Relaxed crystal structures

Zr3S (Cmcm), relaxed in PBEsol:
{"group": "Cmcm", "cell": {"a": 3.597, "b": 10.003, "c": 8.37}, "sites": [["Zr", "4c", 0, 0.0557, 0.25], ["Zr", "8f", 0, 0.3597, 0.0476], ["S", "4c", 0, 0.768, 0.25]]}

Zr5S7 (P-1), relaxed in r2SCAN:
{"group": "P-1", "cell": {"a": 6.294, "b": 6.336, "c": 6.326, "alpha": 99.71, "beta": 99.81, "gamma": 99.42}, "sites": [["Zr", "1a", 0, 0, 0], ["Zr", "2i", 0.1429, 0.5643, 0.2948], ["Zr", "2i", 0.7063, 0.851, 0.435], ["S", "1h", 0.5, 0.5, 0.5], ["S", "2i", 0.0886, 0.7929, 0.6496], ["S", "2i", 0.6433, 0.0753, 0.7945], ["S", "2i", 0.2176, 0.3632, 0.9293]]}
